Relaxed structures: P21/m HfTe3(10-1) on Pnma MoO3(100)

1 cell of HfTe3(10-1) on 3 of MoO3(100), with [010] along [001]; the film is strained by +0.3% and −0.7% in the plane and +0.4% along its normal. The learned potential PET-MAD placed the film on the substrate, for up to three pairs of terminations. DFT then relaxed up to 6 Å on each side of the interface, with the rest of the substrate held and the rest of the film rigid, and the same atoms of each slab alone.

The interface (6 Hf, 18 Mo, 54 O and 18 Te atoms), relaxed in r2SCAN+rVV10:
96
Lattice="0 3.9015 0 -11.0606 0 0 0 0 50.4" pbc="T T F"
O -10.141 0.112 7.43
O -6.455 0.112 7.43
O -2.768 0.112 7.43
Mo -10.141 0.282 9.086
Mo -6.454 0.282 9.086
Mo -2.768 0.282 9.086
O -10.143 2.015 9.303
O -6.456 2.015 9.303
O -2.769 2.015 9.303
O -8.299 3.886 9.627
O -4.612 3.886 9.627
O -0.925 3.886 9.627
O -10.143 0.001 11.464
O -6.456 0.001 11.464
O -2.77 0.001 11.464
O -8.3 1.88 11.764
O -4.614 1.88 11.764
O -0.927 1.88 11.764
Mo -8.297 3.609 11.992
Mo -4.61 3.609 11.992
Mo -0.923 3.609 11.992
O -8.296 3.767 13.657
O -4.609 3.767 13.657
O -0.922 3.767 13.657
O -10.139 1.817 14.252
O -6.452 1.817 14.252
O -2.765 1.817 14.252
Mo -10.139 1.651 15.918
Mo -6.452 1.651 15.918
Mo -2.765 1.651 15.918
O -10.139 3.819 16.14
O -6.452 3.819 16.14
O -2.765 3.819 16.14
O -8.296 1.95 16.448
O -4.609 1.95 16.448
O -0.922 1.95 16.448
O -10.139 1.951 18.268
O -6.452 1.951 18.268
O -2.765 1.951 18.268
O -8.296 0.082 18.577
O -4.609 0.082 18.577
O -0.922 0.082 18.577
Mo -8.296 2.25 18.799
Mo -4.609 2.25 18.799
Mo -0.922 2.25 18.799
O -8.296 2.085 20.465
O -4.609 2.085 20.465
O -0.922 2.085 20.465
O -10.139 0.134 21.06
O -6.452 0.134 21.06
O -2.765 0.134 21.06
Mo -10.123 0.308 22.722
Mo -6.465 0.309 22.722
Mo -2.765 0.317 22.72
O -10.116 2.038 22.939
O -6.475 2.039 22.937
O -2.762 2.044 22.921
O -4.622 0.027 23.234
O -0.903 0.023 23.246
O -8.296 0.017 23.316
O -2.762 3.875 24.986
O -10.125 3.889 25.091
O -6.472 3.881 25.069
O -4.6 1.889 25.375
O -0.921 1.881 25.368
Mo -0.923 3.639 25.535
Mo -4.613 3.669 25.549
O -8.303 1.928 25.577
Mo -8.29 3.736 25.675
O -4.613 3.817 27.227
O -0.992 3.814 27.218
O -8.218 3.836 27.429
Te -10.331 1.87 29.109
Te -6.064 1.866 29.106
Te -2.34 3.809 29.458
Hf -8.259 3.824 29.582
Hf -1.298 1.859 31.396
Te -7.201 1.877 31.581
Te -3.419 3.807 31.976
Te -10.385 3.808 32.269
Te -1.473 1.843 34.552
Te -8.426 1.823 34.831
Te -4.696 3.78 34.821
Hf -10.531 3.796 35.441
Hf -3.724 1.842 36.794
Te -9.564 1.862 37.412
Te -5.827 3.816 37.405
Te -1.723 3.794 37.684
Te -3.851 1.851 39.828
Te -7.226 3.802 40.178
Te -10.8 1.853 40.303
Hf -1.883 3.801 40.792
Hf -5.925 1.849 41.931
Te -1.008 1.853 42.787
Te -7.864 3.796 42.963
Te -4.058 3.797 42.982

The strained slab of P21/m HfTe3(10-1) alone (6 Hf and 18 Te atoms), relaxed in r2SCAN+rVV10:
24
Lattice="0 3.9015 0 -11.0606 0 0 0 0 26.88" pbc="T T F"
Te -10.153 1.812 6.473
Te -6.34 1.811 6.55
Te -2.141 3.762 6.734
Hf -8.332 3.763 7.554
Hf -1.245 1.811 8.729
Te -3.386 3.762 9.2
Te -6.959 1.813 9.262
Te -10.366 3.762 9.7
Te -1.468 1.812 11.879
Te -4.691 3.748 12.147
Te -8.42 1.791 12.158
Hf -10.525 3.764 12.767
Hf -3.719 1.81 14.12
Te -9.559 1.83 14.739
Te -5.822 3.785 14.731
Te -1.717 3.762 15.01
Te -3.845 1.819 17.154
Te -7.22 3.77 17.504
Te -10.794 1.821 17.63
Hf -1.878 3.77 18.119
Hf -5.92 1.817 19.258
Te -1.003 1.822 20.114
Te -7.859 3.765 20.289
Te -4.053 3.765 20.308

The interface (6 Hf, 18 Mo, 54 O and 18 Te atoms), relaxed in r2SCAN+rVV10:
96
Lattice="0 3.9015 0 -11.0606 0 0 0 0 53.76" pbc="T T F"
O -10.141 0.112 6.776
O -6.455 0.112 6.776
O -2.768 0.112 6.776
Mo -10.141 0.282 8.433
Mo -6.454 0.282 8.433
Mo -2.768 0.282 8.433
O -10.143 2.015 8.649
O -6.456 2.015 8.649
O -2.769 2.015 8.649
O -8.299 3.886 8.974
O -4.612 3.886 8.974
O -0.925 3.886 8.974
O -10.143 0.001 10.811
O -6.456 0.001 10.811
O -2.77 0.001 10.811
O -8.3 1.88 11.111
O -4.614 1.88 11.111
O -0.927 1.88 11.111
Mo -8.297 3.609 11.338
Mo -4.61 3.609 11.338
Mo -0.923 3.609 11.338
O -8.296 3.767 13.003
O -4.609 3.767 13.003
O -0.922 3.767 13.003
O -10.139 1.817 13.598
O -6.452 1.817 13.598
O -2.765 1.817 13.598
Mo -10.139 1.651 15.264
Mo -6.452 1.651 15.264
Mo -2.765 1.651 15.264
O -10.139 3.819 15.487
O -6.452 3.819 15.487
O -2.765 3.819 15.487
O -8.296 1.95 15.795
O -4.609 1.95 15.795
O -0.922 1.95 15.795
O -10.139 1.951 17.615
O -6.452 1.951 17.615
O -2.765 1.951 17.615
O -8.296 0.082 17.923
O -4.609 0.082 17.923
O -0.922 0.082 17.923
Mo -8.296 2.25 18.146
Mo -4.609 2.25 18.146
Mo -0.922 2.25 18.146
O -8.296 2.085 19.812
O -4.609 2.085 19.812
O -0.922 2.085 19.812
O -10.139 0.134 20.406
O -6.452 0.134 20.406
O -2.765 0.134 20.406
Mo -10.136 0.301 22.067
Mo -6.451 0.3 22.067
Mo -2.766 0.298 22.069
O -10.142 2.031 22.286
O -6.448 2.03 22.288
O -2.763 2.028 22.291
O -8.295 0.008 22.594
O -4.605 0.005 22.605
O -0.924 0.006 22.613
O -10.133 3.884 24.403
O -6.448 3.884 24.415
O -2.756 3.885 24.446
O -8.293 1.873 24.75
O -4.595 1.871 24.759
O -0.921 1.871 24.758
Mo -0.905 3.617 24.945
Mo -8.289 3.623 24.964
Mo -4.612 3.617 24.965
O -8.299 3.777 26.627
O -4.666 3.772 26.632
O -0.843 3.785 26.619
Te -2.549 1.765 28.468
Te -4.272 1.773 30.619
Hf -2.076 3.718 30.606
Te -0.044 1.768 31.269
Te -2.383 3.712 33.542
Te -5.562 1.773 33.745
Te -9.375 3.71 33.705
Hf -0.376 1.757 34.375
Hf -4.549 3.72 35.693
Te -6.652 1.745 36.304
Te -10.389 3.7 36.311
Te -2.547 1.768 36.582
Te -4.705 3.718 38.864
Te -7.928 1.781 39.132
Te -0.597 3.739 39.143
Hf -2.702 1.766 39.753
Hf -6.901 3.726 41.065
Te -8.968 1.775 41.726
Te -1.743 3.715 41.75
Te -4.869 1.773 41.874
Te -7.116 3.722 44.128
Te -2.915 3.716 44.657
Hf -5.093 1.769 44.819
Te -4.613 3.721 46.96

The strained slab of P21/m HfTe3(10-1) alone (6 Hf and 18 Te atoms), relaxed in r2SCAN+rVV10:
24
Lattice="0 3.9015 0 -11.0606 0 0 0 0 32" pbc="T T F"
Te -2.614 1.72 6.727
Hf -2.075 3.671 8.883
Te -4.271 1.719 8.958
Te -0.056 1.72 9.532
Te -2.347 3.672 11.818
Te -5.5 1.737 12.015
Te -9.332 3.672 11.995
Hf -0.341 1.719 12.651
Hf -4.508 3.683 13.971
Te -6.611 1.708 14.582
Te -10.348 3.662 14.589
Te -2.507 1.73 14.861
Te -4.665 3.681 17.142
Te -7.888 1.744 17.411
Te -0.557 3.701 17.422
Hf -2.662 1.729 18.031
Hf -6.861 3.689 19.343
Te -8.928 1.737 20.005
Te -1.703 3.678 20.029
Te -4.829 1.735 20.153
Te -7.076 3.685 22.406
Te -2.875 3.679 22.936
Hf -5.053 1.732 23.097
Te -4.573 3.683 25.238
